Relaxed structures from a DFT study of one Li atom on free-standing monolayer 1T-SnS2 with one S vacancy in the upper face

They can include metastable forms and reference structures, such as a clean host or a free molecule. Learned potentials proposed many of the starting structures, and made any amorphous part.

A slab (LiS31Sn16, net moment 1 μB), relaxed in r2SCAN+rVV10:
48
Lattice="14.6204 0 0 -7.3102 12.6617 0 0 0 17" pbc="T T F"
S 3.821 2.222 6.377
S -5.49 11.634 6.41
S 0.019 2.161 6.466
S 5.55 5.326 6.544
S -3.669 8.429 6.529
S -0.034 8.437 6.542
S -1.844 11.618 6.528
S 5.337 11.556 6.543
S 7.408 2.113 6.611
S 9.16 5.245 6.605
S -1.867 5.264 6.582
S 1.824 5.263 6.552
S 3.641 8.434 6.594
S 7.301 8.429 6.563
S 1.811 11.624 6.625
S 11.12 2.03 6.828
Sn 1.973 1.164 7.576
Sn 3.721 4.291 7.939
Sn 5.525 1.056 7.983
Sn -0.028 4.216 7.987
Sn -1.837 7.394 8.014
Sn 1.808 7.395 8.017
Sn 9.138 7.395 8.034
Sn -0.02 10.546 8.03
Sn 7.239 10.533 7.957
Sn -3.691 10.556 7.95
Sn 7.339 4.226 8.06
Sn 10.965 4.207 8.121
Sn 5.472 7.402 8.059
Sn 3.618 10.54 8.093
Sn 9.17 1.028 8.161
Sn 12.925 0.86 8.298
S 3.49 0.069 9.318
S 1.79 3.01 9.389
S 7.225 0.005 9.528
S 5.443 3.164 9.451
S 0.017 6.33 9.461
S 3.648 6.286 9.491
S 7.304 6.341 9.508
S -3.669 6.368 9.506
S -5.447 9.524 9.47
S -1.877 9.519 9.46
S 1.787 9.464 9.512
S 9.117 3.175 9.586
S 5.431 9.453 9.552
S -1.759 3.424 9.684
S 3.505 12.544 9.675
Li -0.068 2.102 10.623

A slab (LiS31Sn16, net moment 1 μB), relaxed in r2SCAN+rVV10:
48
Lattice="14.6204 0 0 -7.3102 12.6617 0 0 0 17" pbc="T T F"
S 7.334 8.267 6.3
S -5.467 11.616 6.296
S 5.537 11.576 6.299
S 3.705 2.155 6.443
S 0.016 2.306 6.401
S 3.674 8.435 6.393
S -3.647 8.475 6.447
S -1.807 11.656 6.415
S 1.82 11.679 6.43
S 7.384 2.131 6.52
S 5.513 5.232 6.469
S 9.216 5.21 6.531
S -1.827 5.312 6.524
S 1.861 5.309 6.468
S 0.022 8.505 6.455
S 11.151 2.031 6.741
Sn 7.338 10.406 7.488
Sn 3.702 10.604 7.706
Sn 1.826 1.161 7.818
Sn 5.497 1.082 7.929
Sn 3.669 4.239 7.945
Sn 5.483 7.347 7.875
Sn -1.808 7.426 7.942
Sn 1.848 7.393 7.89
Sn 9.182 7.368 7.906
Sn -3.657 10.61 7.854
Sn -0.01 10.6 7.883
Sn 9.192 1.074 8.027
Sn 7.353 4.217 7.983
Sn 0.022 4.269 7.965
Sn 11.039 4.218 8.065
Sn 13.081 1.047 8.252
S 5.547 9.573 9.246
S 9.004 9.64 9.235
S 1.886 9.518 9.321
S 7.306 0.002 9.397
S 5.497 3.183 9.415
S 1.869 3.252 9.431
S -3.668 6.422 9.441
S 0.049 6.401 9.397
S 3.702 6.372 9.388
S 7.326 6.378 9.377
S -1.839 9.561 9.359
S -3.636 12.648 9.358
S 9.159 3.186 9.499
S 3.591 12.483 9.49
S -1.758 3.38 9.576
Li 3.662 10.415 10.704

A slab (LiS31Sn16, net moment 1 μB), relaxed in r2SCAN+rVV10:
48
Lattice="14.6204 0 0 -7.3102 12.6617 0 0 0 17" pbc="T T F"
S 7.265 8.215 6.311
S -0.035 2.289 6.408
S -3.712 8.425 6.434
S 5.424 11.528 6.404
S -5.553 11.558 6.365
S 3.602 2.094 6.519
S 5.442 5.183 6.514
S 9.15 5.178 6.499
S -1.91 5.285 6.499
S 1.783 5.277 6.52
S 3.608 8.426 6.485
S -0.058 8.458 6.472
S -1.889 11.596 6.471
S 1.776 11.61 6.508
S 7.303 2.092 6.552
S 11.068 2.013 6.71
Sn 7.229 10.326 7.555
Sn 5.437 1.021 7.942
Sn 1.673 1.085 7.866
Sn -0.099 4.248 7.945
Sn 5.413 7.329 7.926
Sn 9.116 7.325 7.897
Sn -1.878 7.387 7.937
Sn -3.731 10.521 7.874
Sn -0.042 10.537 7.949
Sn 3.626 10.556 7.946
Sn 3.587 4.213 7.966
Sn 7.323 4.195 7.963
Sn 10.964 4.176 8.044
Sn 1.775 7.391 7.951
Sn 9.154 1.013 8.055
Sn 12.941 0.985 8.261
S 5.544 9.51 9.314
S 8.976 9.564 9.266
S -0.044 6.343 9.411
S 3.637 6.317 9.43
S 7.271 6.316 9.386
S 10.886 6.369 9.424
S -1.92 9.502 9.384
S 1.789 9.475 9.41
S -3.692 12.615 9.436
S -0.082 12.639 9.429
S 5.404 3.129 9.464
S 1.809 3.216 9.502
S 9.082 3.162 9.494
S -1.838 3.348 9.571
S 3.513 12.513 9.555
Li 3.574 2.046 10.689

A slab (LiS31Sn16, net moment 1 μB), relaxed in r2SCAN+rVV10:
48
Lattice="14.6204 0 0 -7.3102 12.6617 0 0 0 17" pbc="T T F"
S 7.237 8.199 6.301
S -0.072 2.259 6.415
S -5.525 11.504 6.386
S 5.449 11.547 6.355
S 7.193 2.075 6.548
S 10.887 2.086 6.501
S 5.378 5.142 6.53
S 1.766 5.246 6.535
S 9.088 5.188 6.475
S -1.917 5.272 6.493
S -3.722 8.407 6.458
S -0.061 8.438 6.474
S 3.592 8.411 6.456
S -1.91 11.585 6.506
S 1.751 11.586 6.464
S 3.439 1.999 6.7
Sn 7.261 10.31 7.54
Sn 12.764 1.083 7.887
Sn 5.392 7.314 7.908
Sn 9.095 7.311 7.903
Sn -1.894 7.369 7.938
Sn -3.744 10.507 7.919
Sn -0.061 10.521 7.947
Sn 3.611 10.541 7.89
Sn 5.372 0.992 8.016
Sn 9.084 1.009 7.973
Sn -0.104 4.224 7.957
Sn 3.538 4.169 8.028
Sn 7.269 4.179 7.957
Sn 10.912 4.193 7.98
Sn 1.759 7.373 7.954
Sn 1.511 0.947 8.168
S 5.54 9.541 9.265
S 8.964 9.511 9.295
S 9.069 3.138 9.437
S -0.079 6.322 9.418
S 3.625 6.341 9.432
S 7.243 6.301 9.38
S 10.869 6.317 9.419
S -1.916 9.463 9.397
S 1.796 9.485 9.393
S -0.041 12.623 9.426
S 3.595 12.577 9.407
S 5.391 3.122 9.515
S 12.722 3.208 9.468
S 1.766 3.314 9.61
S -3.59 12.524 9.581
Li 3.522 2.022 10.699

A slab (LiS31Sn16, net moment 1 μB), relaxed in r2SCAN+rVV10:
48
Lattice="14.6204 0 0 -7.3102 12.6617 0 0 0 17" pbc="T T F"
Li 12.877 1.085 6.395
S 7.314 8.228 7.248
S 5.445 11.52 7.334
S -5.517 11.58 7.29
S 3.68 2.122 7.447
S 0.042 2.294 7.368
S -3.664 8.445 7.416
S -0.016 8.475 7.443
S 3.634 8.456 7.441
S -1.822 11.623 7.429
S 7.37 2.091 7.526
S 5.475 5.215 7.45
S 9.191 5.18 7.502
S -1.861 5.279 7.518
S 1.821 5.308 7.476
S 1.823 11.643 7.497
S 11.154 2.007 7.792
Sn 7.293 10.346 8.473
Sn 1.801 1.114 8.814
Sn -3.677 10.573 8.846
Sn 5.467 1.049 8.937
Sn 3.637 4.231 8.936
Sn 5.452 7.345 8.86
Sn -1.833 7.416 8.928
Sn 1.815 7.403 8.915
Sn 9.151 7.351 8.867
Sn -0.02 10.552 8.925
Sn 3.641 10.565 8.922
Sn 7.312 4.197 8.958
Sn -0.013 4.261 8.962
Sn 9.144 1.023 9.069
Sn 10.996 4.236 9.07
Sn 12.962 1.004 9.547
S 5.598 9.569 10.228
S 9.005 9.588 10.208
S 7.304 6.358 10.343
S 1.816 3.221 10.404
S 5.461 3.165 10.403
S -3.704 6.417 10.423
S 0.002 6.379 10.397
S 3.678 6.353 10.384
S -1.88 9.526 10.363
S 1.822 9.488 10.38
S -3.678 12.611 10.354
S -0.065 12.642 10.427
S 9.131 3.174 10.475
S -1.806 3.398 10.605
S 3.51 12.511 10.578

A slab (LiS31Sn16, net moment 1 μB), relaxed in r2SCAN+rVV10:
48
Lattice="14.6204 0 0 -7.3102 12.6617 0 0 0 17" pbc="T T F"
Li 14.238 0.221 6.286
S 3.811 2.2 7.402
S 7.31 8.26 7.401
S -5.663 11.709 7.378
S 0.069 2.224 7.47
S -3.674 8.407 7.514
S 5.42 11.49 7.472
S -1.806 11.639 7.514
S 7.415 2.093 7.608
S 9.205 5.193 7.608
S -1.855 5.276 7.63
S 1.817 5.31 7.599
S 5.485 5.273 7.555
S 3.62 8.433 7.599
S -0.031 8.46 7.583
S 1.814 11.63 7.631
S 11.184 1.985 7.892
Sn 1.962 1.22 8.684
Sn 7.235 10.35 8.683
Sn 5.525 1.065 8.981
Sn 3.669 4.265 9.016
Sn 9.15 7.344 8.98
Sn -1.845 7.402 9.049
Sn 5.451 7.35 9.016
Sn -3.663 10.556 8.951
Sn -0.022 10.558 9.049
Sn 7.334 4.206 9.065
Sn -0.023 4.269 9.1
Sn 1.803 7.4 9.061
Sn 3.601 10.547 9.101
Sn 9.183 1.041 9.174
Sn 10.999 4.189 9.174
Sn 12.94 0.971 9.585
S 3.511 0.075 10.331
S 8.999 9.584 10.33
S 1.84 3.08 10.425
S 5.564 9.528 10.424
S 7.228 -0.001 10.526
S 5.448 3.144 10.474
S 3.663 6.326 10.523
S -3.696 6.402 10.526
S -0.001 6.388 10.54
S 7.312 6.371 10.474
S -1.887 9.531 10.486
S 1.778 9.469 10.54
S 9.132 3.17 10.609
S -1.79 3.365 10.714
S 3.503 12.529 10.714

A slab (LiS31Sn16, net moment 1 μB), relaxed in r2SCAN+rVV10:
48
Lattice="14.6204 0 0 -7.3102 12.6617 0 0 0 17" pbc="T T F"
Li 1.734 1.087 6.389
S 7.303 8.235 7.255
S -5.446 11.527 7.338
S 5.515 11.585 7.296
S -0.042 2.295 7.377
S 3.66 8.448 7.424
S -3.636 8.459 7.446
S 1.819 11.627 7.438
S 7.247 2.095 7.533
S 10.936 2.126 7.456
S 5.426 5.184 7.508
S 9.142 5.22 7.456
S -1.825 5.311 7.483
S 1.858 5.283 7.526
S 0.013 8.479 7.451
S -1.824 11.646 7.503
S 3.463 2.012 7.796
Sn 7.325 10.354 8.479
Sn 12.814 1.118 8.822
Sn 9.149 1.054 8.947
Sn 10.98 4.235 8.945
Sn 9.165 7.35 8.866
Sn -1.817 7.406 8.922
Sn 1.828 7.419 8.936
Sn 5.465 7.356 8.873
Sn -3.643 10.569 8.926
Sn 0.017 10.556 8.933
Sn 3.674 10.578 8.857
Sn 7.305 4.202 8.963
Sn 0.008 4.265 8.968
Sn 5.471 1.027 9.075
Sn 3.621 4.24 9.078
Sn 1.654 1.008 9.546
S 5.611 9.591 10.215
S 9.019 9.574 10.232
S 7.312 6.363 10.348
S -1.821 3.227 10.411
S 9.154 3.172 10.41
S -0.006 6.382 10.405
S 3.7 6.42 10.431
S 10.937 6.359 10.391
S -1.825 9.49 10.385
S 1.876 9.528 10.372
S 0.061 12.647 10.435
S 3.672 12.616 10.365
S 5.483 3.179 10.481
S 1.801 3.401 10.611
S -3.513 12.512 10.583

A slab (LiS31Sn16, net moment 1 μB), relaxed in r2SCAN+rVV10:
48
Lattice="14.6204 0 0 -7.3102 12.6617 0 0 0 17" pbc="T T F"
Li 14.281 0.218 6.291
S 3.798 2.188 7.44
S 7.32 8.255 7.396
S -5.639 11.678 7.388
S 0.065 2.232 7.475
S -3.67 8.431 7.519
S 5.441 11.491 7.472
S -1.805 11.631 7.526
S 7.413 2.098 7.611
S 9.212 5.188 7.606
S -1.843 5.272 7.63
S 1.827 5.303 7.604
S 5.492 5.254 7.56
S 3.627 8.441 7.596
S -0.015 8.467 7.583
S 1.827 11.623 7.627
S 11.191 1.991 7.884
Sn 1.944 1.205 8.743
Sn 7.251 10.342 8.674
Sn 5.53 1.065 8.996
Sn 3.675 4.258 9.029
Sn 5.461 7.346 9.014
Sn 9.161 7.343 8.978
Sn -1.832 7.404 9.049
Sn -3.651 10.563 8.965
Sn 7.343 4.205 9.066
Sn -0.011 4.267 9.101
Sn 1.815 7.399 9.061
Sn 3.615 10.548 9.096
Sn -0.008 10.559 9.05
Sn 9.196 1.042 9.171
Sn 11.01 4.192 9.168
Sn 12.955 0.976 9.573
S 9.011 9.593 10.329
S 3.557 0.047 10.367
S 5.579 9.541 10.417
S 1.853 3.114 10.454
S 5.465 3.152 10.485
S 3.672 6.326 10.525
S -3.69 6.401 10.524
S 0.014 6.38 10.54
S 7.328 6.365 10.474
S -1.875 9.539 10.49
S 1.795 9.473 10.538
S -0.063 12.658 10.526
S 9.143 3.179 10.605
S -1.782 3.369 10.709
S 3.522 12.52 10.709

A slab (LiS31Sn16, net moment 1 μB), relaxed in r2SCAN+rVV10:
48
Lattice="14.6204 0 0 -7.3102 12.6617 0 0 0 17" pbc="T T F"
S 7.275 8.267 6.334
S -5.61 11.621 6.311
S -0.033 2.34 6.405
S -3.707 8.44 6.405
S 5.4 11.583 6.36
S -1.839 11.676 6.428
S 5.423 5.235 6.543
S 9.129 5.206 6.524
S -1.891 5.313 6.515
S 1.802 5.335 6.547
S -0.065 8.512 6.497
S 3.617 8.475 6.505
S 1.788 11.664 6.486
S 3.582 2.111 6.588
S 7.303 2.131 6.556
S 11.059 2.067 6.674
Sn 7.205 10.403 7.525
Sn -3.734 10.611 7.692
Sn 1.627 1.154 7.944
Sn 9.117 7.343 7.898
Sn -1.875 7.4 7.934
Sn 5.416 7.368 7.949
Sn -0.015 10.607 7.925
Sn 3.631 10.613 7.932
Sn 5.445 1.091 7.987
Sn 9.156 1.074 8.035
Sn 3.587 4.246 8.039
Sn 7.277 4.216 8.016
Sn 10.965 4.207 8.039
Sn -0.051 4.278 7.99
Sn 1.784 7.432 7.98
Sn 12.941 1.048 8.204
S 9.032 9.613 9.239
S -1.945 9.558 9.347
S 5.579 9.597 9.305
S 7.24 0.006 9.432
S -0.056 6.406 9.434
S 7.282 6.38 9.409
S 10.892 6.41 9.429
S 1.791 9.541 9.408
S -3.712 12.566 9.396
S 5.433 3.179 9.483
S 9.099 3.194 9.5
S 1.769 3.274 9.512
S 3.641 6.39 9.472
S 3.525 12.574 9.528
S -1.847 3.362 9.564
Li -3.74 10.523 10.689
